Relaxed structures: P63/mmc NiSb(10-11) on P63/mmc LaSeF(10-10)

3 cells of NiSb(10-11) on 2 of LaSeF(10-10), with [01-1-1] along [0001]; the film is strained by +0.3% and −4.5% in the plane and +2.1% along its normal. The learned potential PET-MAD placed the film on the substrate, for up to three pairs of terminations. DFT then relaxed up to 6 Å on each side of the interface, with the rest of the substrate held and the rest of the film rigid, and the same atoms of each slab alone.

The interface (20 F, 20 La, 30 Ni, 30 Sb and 20 Se atoms), relaxed in r2SCAN+rVV10:
120
Lattice="0 8.193 0 -8.4107 0 0 0 0 48" pbc="T T F"
F -4.205 2.047 7.39
F 0 2.047 7.39
La -6.308 2.048 8.601
La -2.103 2.048 8.601
Se -4.205 4.127 9.757
Se 0 4.127 9.757
Se -4.205 8.161 9.758
Se 0 8.161 9.758
F -6.307 2.046 10.96
F -2.101 2.046 10.96
La -6.309 6.142 10.952
La -2.103 6.142 10.952
La -8.409 2.049 12.169
La -4.204 2.049 12.169
F -8.41 6.142 12.193
F -4.204 6.142 12.193
Se -6.311 4.101 13.392
Se -2.106 4.101 13.392
Se -6.312 8.185 13.391
Se -2.106 8.185 13.391
F -4.205 2.048 14.606
F 0 2.048 14.606
La -4.205 6.145 14.606
La 0 6.145 14.606
La -6.308 2.048 15.82
La -2.103 2.048 15.82
F -6.308 6.145 15.82
F -2.103 6.145 15.82
Se -4.205 0 17.034
Se 0 0 17.034
Se -4.205 4.096 17.034
Se 0 4.096 17.034
F -6.308 2.048 18.248
F -2.103 2.048 18.248
La -6.308 6.145 18.248
La -2.103 6.145 18.248
La -4.205 2.048 19.462
La 0 2.048 19.462
F -4.205 6.145 19.462
F 0 6.145 19.462
Se -6.322 0.009 20.674
Se -2.084 0.015 20.663
Se -6.287 4.091 20.676
Se -2.116 4.089 20.678
F -4.199 1.872 21.928
F -0.001 2.214 21.913
La -4.209 6.079 21.856
La -8.387 6.218 21.857
F -2.102 6.194 23.026
F -6.291 6.154 23.091
La -6.298 2.054 23.191
La -2.101 2.057 23.158
Se -0.009 0.058 24.138
Se -4.169 4.073 24.145
Se -8.36 3.832 24.793
Se -4.327 0.34 24.929
La -1.911 6.134 25.406
La -6.181 6.169 25.492
F -8.232 6.425 26.442
F -4.024 5.843 26.47
Ni -5.186 0.704 27.299
Ni -8.223 3.554 27.266
Ni -2.687 6.397 27.924
Sb -3.727 2.363 28.531
Sb -6.607 5.02 28.645
Sb -0.971 7.876 28.624
Sb -7.008 1.883 28.666
Sb -1.458 4.572 28.929
Ni -1.169 2.121 28.984
Ni -6.894 7.603 28.978
Ni -4.056 4.808 29.112
Sb -4.473 7.387 29.189
Ni -2.754 0.698 30.296
Ni -5.57 3.334 30.273
Ni -8.318 6.086 30.286
Sb -1.127 2.178 31.52
Sb -6.765 7.637 31.539
Ni -7.01 1.931 31.64
Sb -3.96 4.899 31.566
Ni -1.4 4.685 31.685
Ni -4.192 7.439 31.771
Sb -4.453 1.751 31.926
Sb -7.246 4.441 31.935
Sb -1.629 7.205 31.901
Ni -0.041 0.528 33.166
Ni -2.845 3.259 33.166
Ni -5.649 5.99 33.166
Sb -6.854 2.067 34.369
Sb -1.247 4.798 34.369
Sb -4.051 7.529 34.369
Ni -4.303 1.838 34.606
Ni -7.107 4.569 34.606
Ni -1.5 7.3 34.606
Sb -1.753 1.609 34.844
Sb -4.557 4.34 34.844
Sb -7.36 7.071 34.844
Ni -5.75 0.424 36.026
Ni -0.143 3.155 36.026
Ni -2.947 5.886 36.026
Sb -4.152 1.956 37.269
Sb -6.955 4.687 37.269
Sb -1.348 7.418 37.269
Ni -1.586 1.74 37.474
Ni -4.389 4.471 37.474
Ni -7.193 7.202 37.474
Sb -7.456 1.504 37.674
Sb -1.849 4.235 37.674
Sb -4.652 6.966 37.674
Ni -3.032 0.33 38.905
Ni -5.835 3.061 38.905
Ni -0.228 5.792 38.905
Ni -7.325 1.555 40.144
Ni -1.718 4.286 40.144
Ni -4.521 7.017 40.144
Sb -1.391 1.823 40.155
Sb -4.195 4.554 40.155
Sb -6.998 7.285 40.155
Sb -4.8 1.345 40.639
Sb -7.604 4.076 40.639
Sb -1.997 6.807 40.639

The strained slab of P63/mmc NiSb(10-11) alone (30 Ni and 30 Sb atoms), relaxed in r2SCAN+rVV10:
60
Lattice="0 8.193 0 -8.4107 0 0 0 0 26.88" pbc="T T F"
Ni -5.405 0.841 6.957
Ni -8.209 3.572 6.957
Ni -2.602 6.304 6.957
Sb -3.731 2.388 7.758
Sb -6.534 5.12 7.758
Sb -0.927 7.851 7.758
Sb -7.131 1.875 8.301
Ni -1.25 2.102 8.288
Sb -1.525 4.607 8.301
Ni -4.054 4.833 8.288
Sb -4.328 7.337 8.302
Ni -6.857 7.564 8.288
Ni -2.729 0.669 9.557
Ni -5.532 3.4 9.557
Ni -8.336 6.131 9.557
Sb -1.127 2.193 10.81
Sb -3.931 4.924 10.81
Sb -6.735 7.655 10.81
Ni -6.975 1.979 10.975
Ni -1.368 4.71 10.975
Ni -4.172 7.441 10.975
Sb -4.411 1.767 11.183
Sb -7.215 4.498 11.183
Sb -1.607 7.229 11.183
Ni -0.009 0.56 12.431
Ni -2.813 3.291 12.431
Ni -5.616 6.022 12.431
Sb -6.822 2.099 13.634
Sb -1.215 4.83 13.634
Sb -4.018 7.561 13.634
Ni -4.271 1.87 13.871
Ni -7.075 4.601 13.871
Ni -1.468 7.332 13.871
Sb -1.721 1.641 14.109
Sb -4.524 4.372 14.109
Sb -7.328 7.103 14.109
Ni -5.718 0.457 15.291
Ni -0.111 3.188 15.291
Ni -2.914 5.918 15.291
Sb -4.12 1.988 16.534
Sb -6.923 4.719 16.534
Sb -1.316 7.45 16.534
Ni -1.553 1.773 16.739
Ni -4.357 4.504 16.739
Ni -7.16 7.235 16.739
Sb -7.424 1.537 16.939
Sb -1.817 4.268 16.939
Sb -4.62 6.999 16.939
Ni -2.999 0.362 18.17
Ni -5.803 3.094 18.17
Ni -0.196 5.824 18.17
Ni -7.293 1.587 19.409
Sb -1.359 1.856 19.42
Ni -1.685 4.318 19.409
Sb -4.162 4.587 19.42
Ni -4.489 7.049 19.409
Sb -6.966 7.318 19.42
Sb -4.768 1.377 19.904
Sb -7.572 4.108 19.904
Sb -1.964 6.839 19.904

The interface (20 F, 20 La, 30 Ni, 30 Sb and 20 Se atoms), relaxed in r2SCAN+rVV10:
120
Lattice="0 8.193 0 -8.4107 0 0 0 0 48" pbc="T T F"
F -4.205 2.047 6.925
F 0 2.047 6.925
La -6.308 2.048 8.136
La -2.103 2.048 8.136
Se -4.205 4.127 9.292
Se 0 4.127 9.292
Se -4.205 8.161 9.293
Se 0 8.161 9.293
F -6.307 2.046 10.495
F -2.101 2.046 10.495
La -6.309 6.142 10.486
La -2.103 6.142 10.486
La -8.409 2.049 11.703
La -4.204 2.049 11.703
F -8.41 6.142 11.728
F -4.204 6.142 11.728
Se -6.311 4.101 12.927
Se -2.106 4.101 12.927
Se -6.312 8.185 12.926
Se -2.106 8.185 12.926
F -4.205 2.048 14.141
F 0 2.048 14.141
La -4.205 6.145 14.141
La 0 6.145 14.141
La -6.308 2.048 15.355
La -2.103 2.048 15.355
F -6.308 6.145 15.355
F -2.103 6.145 15.355
Se -4.205 0 16.569
Se 0 0 16.569
Se -4.205 4.096 16.569
Se 0 4.096 16.569
F -6.308 2.048 17.783
F -2.103 2.048 17.783
La -6.308 6.145 17.783
La -2.103 6.145 17.783
La -4.205 2.048 18.997
La 0 2.048 18.997
F -4.205 6.145 18.997
F 0 6.145 18.997
Se -6.308 0.006 20.214
Se -2.107 0.005 20.219
Se -6.306 4.088 20.215
Se -2.109 4.09 20.22
F -4.205 2.037 21.429
F -0.006 2.05 21.409
La -4.21 6.144 21.429
La -0.008 6.144 21.423
La -6.315 2.045 22.642
La -2.104 2.046 22.646
F -6.314 6.145 22.614
F -2.112 6.148 22.635
Se -8.404 0.047 23.853
Se -4.223 0.032 23.926
Se -0.003 4.045 23.863
Se -4.224 4.062 23.886
La -6.34 6.133 24.971
La -2.111 6.151 24.991
F -0.066 6.152 26.124
F -4.107 6.08 26.319
Sb -0.756 0.757 28.178
Sb -3.542 3.412 28.189
Sb -6.401 6.237 28.37
Ni -3.804 6.024 28.538
Sb -6.929 3.026 28.558
Sb -4.144 0.334 28.656
Ni -6.627 0.568 28.705
Ni -1.008 3.271 28.682
Sb -1.317 5.713 28.756
Ni -2.5 1.766 29.926
Ni -5.282 4.491 29.875
Ni -8.145 7.249 29.929
Sb -3.686 6.057 31.058
Sb -6.521 0.58 31.17
Sb -0.909 3.303 31.159
Ni -3.979 0.351 31.335
Ni -6.788 3.075 31.271
Ni -1.157 5.807 31.378
Sb -1.397 0.147 31.539
Sb -4.206 2.871 31.519
Sb -6.995 5.586 31.538
Ni -8.211 1.668 32.814
Ni -2.631 4.396 32.787
Ni -5.399 7.101 32.782
Sb -3.807 0.467 33.978
Sb -6.61 3.198 33.978
Sb -1.003 5.929 33.978
Ni -1.256 0.238 34.216
Ni -4.06 2.969 34.216
Ni -6.863 5.7 34.216
Sb -7.117 0.009 34.454
Sb -1.51 2.74 34.454
Sb -4.313 5.471 34.454
Ni -5.518 1.549 35.657
Ni -8.322 4.28 35.657
Ni -2.715 7.011 35.657
Sb -1.105 0.352 36.865
Sb -3.909 3.083 36.865
Sb -6.713 5.814 36.865
Ni -6.966 0.127 37.089
Ni -1.358 2.858 37.089
Ni -4.162 5.589 37.089
Sb -7.211 2.638 37.281
Sb -1.604 5.369 37.281
Sb -4.408 8.1 37.281
Ni -2.799 1.441 38.509
Ni -5.602 4.172 38.509
Ni -8.406 6.903 38.509
Sb -6.796 0.237 39.741
Sb -1.189 2.968 39.741
Sb -3.993 5.699 39.741
Ni -4.26 0.01 39.813
Ni -7.063 2.741 39.813
Ni -1.456 5.472 39.813
Sb -4.591 2.451 40.3
Sb -7.394 5.183 40.3
Sb -1.787 7.914 40.3
Ni -0.126 1.261 41.11
Ni -2.93 3.992 41.11
Ni -5.734 6.723 41.11

The strained slab of P63/mmc NiSb(10-11) alone (30 Ni and 30 Sb atoms), relaxed in r2SCAN+rVV10:
60
Lattice="0 8.193 0 -8.4107 0 0 0 0 26.88" pbc="T T F"
Sb -0.731 0.789 6.996
Sb -3.535 3.52 6.996
Sb -6.338 6.251 6.996
Sb -4.133 0.306 7.414
Sb -6.936 3.037 7.414
Sb -1.329 5.768 7.414
Ni -6.616 0.577 7.491
Ni -1.008 3.308 7.491
Ni -3.812 6.039 7.491
Ni -2.512 1.783 8.686
Ni -5.315 4.514 8.686
Ni -8.119 7.245 8.686
Sb -6.518 0.589 9.952
Sb -0.911 3.32 9.952
Sb -3.714 6.051 9.952
Ni -3.971 0.36 10.112
Ni -6.775 3.091 10.112
Ni -1.168 5.822 10.112
Sb -1.394 0.151 10.307
Sb -4.198 2.882 10.307
Sb -7.002 5.613 10.307
Ni -8.219 1.671 11.593
Ni -2.612 4.402 11.593
Ni -5.415 7.133 11.593
Sb -3.809 0.481 12.771
Sb -6.613 3.212 12.771
Sb -1.006 5.943 12.771
Ni -1.259 0.252 13.009
Ni -4.062 2.983 13.009
Ni -6.866 5.714 13.009
Sb -7.119 0.023 13.247
Sb -1.512 2.754 13.247
Sb -4.316 5.485 13.247
Ni -5.521 1.563 14.45
Ni -8.324 4.294 14.45
Ni -2.717 7.025 14.45
Sb -1.108 0.365 15.658
Sb -3.911 3.096 15.658
Sb -6.715 5.827 15.658
Ni -6.968 0.141 15.881
Ni -1.361 2.872 15.881
Ni -4.164 5.603 15.881
Sb -7.214 2.652 16.073
Sb -1.607 5.383 16.073
Sb -4.41 8.114 16.073
Ni -2.801 1.455 17.301
Ni -5.604 4.186 17.301
Ni -8.408 6.917 17.301
Sb -6.799 0.25 18.534
Sb -1.191 2.981 18.534
Sb -3.995 5.712 18.534
Ni -4.262 0.024 18.606
Ni -7.066 2.755 18.606
Ni -1.458 5.486 18.606
Sb -4.593 2.465 19.093
Sb -7.397 5.196 19.093
Sb -1.79 7.927 19.093
Ni -0.129 1.274 19.903
Ni -2.932 4.005 19.903
Ni -5.736 6.736 19.903
